Relaxed point defects in Mg4CdTe5 (P3m1)

Each is one defect in a periodic cell, named by the atoms that it adds and removes. Nearby atoms may have rearranged, and its site needn't be the most stable one. Unless it was free, the lattice is the bulk crystal's, which may come from another functional.

One interstitial Si atom (Cd8Mg32SiTe40), relaxed in r2SCAN+rVV10 with the lattice free:
81
Lattice="4.5846 7.9146 0.096 4.5673 -7.9048 -0.0773 -0.0766 -0.404 -37.4233" pbc="T T T"
Mg 4.498 -8.196 -37.472
Mg 4.492 -0.261 -37.394
Te 4.497 -5.549 -36.571
Te 2.219 -1.604 -36.493
Te 6.779 -1.592 -36.499
Te 4.5 2.37 -36.466
Mg 4.487 -5.581 -33.775
Mg 2.204 -1.632 -33.705
Mg 6.776 -1.625 -33.708
Mg 4.493 2.331 -33.674
Te 6.768 -4.274 -32.828
Te 4.489 -0.316 -32.783
Te 9.062 -0.313 -32.78
Te 6.782 3.631 -32.739
Mg 6.767 -4.3 -30.037
Mg 4.486 -0.348 -29.992
Mg 9.059 -0.342 -29.987
Mg 6.777 3.607 -29.948
Te 4.48 -5.628 -29.14
Te 2.195 -1.678 -29.103
Te 6.772 -1.673 -29.088
Te 4.486 2.282 -29.053
Mg 4.472 -5.658 -26.35
Mg 2.187 -1.711 -26.311
Mg 6.763 -1.708 -26.295
Mg 4.476 2.247 -26.263
Te 4.472 -0.401 -25.376
Te 2.189 3.548 -25.326
Te 6.762 3.554 -25.33
Te 4.482 7.513 -25.298
Mg 4.471 -0.427 -22.581
Mg 2.189 3.512 -22.53
Mg 6.755 3.52 -22.538
Mg 4.48 7.498 -22.507
Te 4.456 -5.704 -21.723
Te 2.174 -1.759 -21.727
Te 6.767 -1.75 -21.719
Te 4.476 2.192 -21.628
Cd 4.433 -5.722 -18.891
Cd 2.15 -1.805 -18.913
Cd 6.783 -1.765 -18.903
Cd 4.47 2.149 -18.794
Te 4.457 -0.533 -17.903
Te 2.175 3.494 -17.861
Te 6.731 3.494 -17.767
Te 4.48 7.441 -17.765
Mg 4.462 -0.744 -15.125
Mg 2.135 3.391 -15.08
Mg 4.476 7.46 -14.965
Mg 6.735 3.58 -14.949
Te 4.495 1.962 -14.438
Te 4.385 -5.725 -14.244
Te 6.814 -1.881 -14.124
Te 2.132 -1.764 -14.005
Si 3.632 2.172 -12.009
Cd 5.662 -5.832 -11.688
Cd 6.832 -1.246 -11.355
Cd 2.403 -1.616 -11.097
Te 4.513 0.182 -10.512
Cd 4.501 3.96 -10.449
Te 0.048 -0.179 -10.266
Te 2.612 -4.194 -10.128
Te 6.307 -3.576 -9.868
Mg 4.572 0.299 -7.573
Mg 4.591 -7.759 -7.536
Mg 2.392 -3.769 -7.43
Mg 6.794 -3.691 -7.169
Te 2.361 -1.105 -6.577
Te 6.82 -0.997 -6.489
Te 4.599 2.877 -6.486
Te 4.58 -5.19 -6.424
Mg 2.317 -1.144 -3.768
Mg 4.573 -5.146 -3.66
Mg 6.851 -1.092 -3.695
Mg 4.586 2.809 -3.686
Te 4.593 -7.801 -2.834
Te 2.279 -3.784 -2.836
Te 6.866 -3.765 -2.841
Te 4.559 0.179 -2.761
Mg 2.28 -3.816 -0.043
Mg 6.863 -3.808 -0.044
